Relaxed surfaces of GdNiSb2 (P4/nmm)

Miller indices refer to the conventional cell with roughly a = 4.4 Å, c = 9.5 Å. A slab's termination, or an adsorbate's site, needn't be the most stable one. Unless it was free, the lattice is the bulk crystal's, which may come from another functional.

A (112) slab (6 Gd, 6 Ni and 12 Sb atoms), relaxed in RPBE with the first 16 atoms held:
24
Lattice="6.237 0 0 0 11.512 0 0 0 23.2835" pbc="T T F"
Sb 0 10.106 9.748
Sb 1.559 2.377 10.331
Sb 4.678 2.377 10.331
Ni 1.559 8.133 10.331
Ni 4.678 8.133 10.331
Gd 3.119 10.914 10.269
Gd 3.119 5.352 10.394
Sb 0 6.16 10.914
Sb 3.119 8.417 12.369
Gd 0 9.224 12.89
Sb 1.559 0.687 12.952
Sb 4.678 0.687 12.952
Gd 0 3.662 13.015
Ni 1.559 6.443 12.952
Ni 4.678 6.443 12.952
Sb 3.119 4.47 13.536
Sb 3.088 4.912 7.291
Ni 1.717 9.599 8.103
Sb 3.304 7.749 8.246
Gd 6.227 4.431 8.333
Sb 6.052 6.827 15.037
Gd 3.128 10.146 14.951
Ni 1.402 4.977 15.18
Sb 0.031 9.664 15.993

A (112) slab with N added as an adsorbate (6 Gd, 1 N, 6 Ni and 12 Sb atoms, net moment 0.3 μB), relaxed in RPBE with the first 12 atoms held:
25
Lattice="6.237 0 0 0 11.512 0 0 0 23.2835" pbc="T T F"
Sb 3.088 4.912 6.041
Ni 1.717 9.599 6.853
Sb 3.304 7.749 6.996
Gd 6.227 4.431 7.083
Sb 0 10.106 8.498
Gd 3.119 10.914 9.019
Sb 1.559 2.377 9.081
Sb 4.678 2.377 9.081
Gd 3.119 5.352 9.144
Ni 1.559 8.133 9.081
Ni 4.678 8.133 9.081
Sb 0 6.16 9.664
Sb 3.074 8.236 11.122
Sb 4.732 0.745 11.639
Ni 4.854 6.525 11.71
Gd 0.006 9.294 11.679
Gd 0.209 3.546 11.795
Ni 1.413 6.334 11.801
Sb 1.898 0.615 12.189
Sb 3.3 4.529 12.244
N 5.184 10.168 13.456
Ni 1.55 4.871 13.923
Sb 6.031 6.581 13.911
Gd 3.184 9.671 13.89
Sb 6.181 9.284 15.102
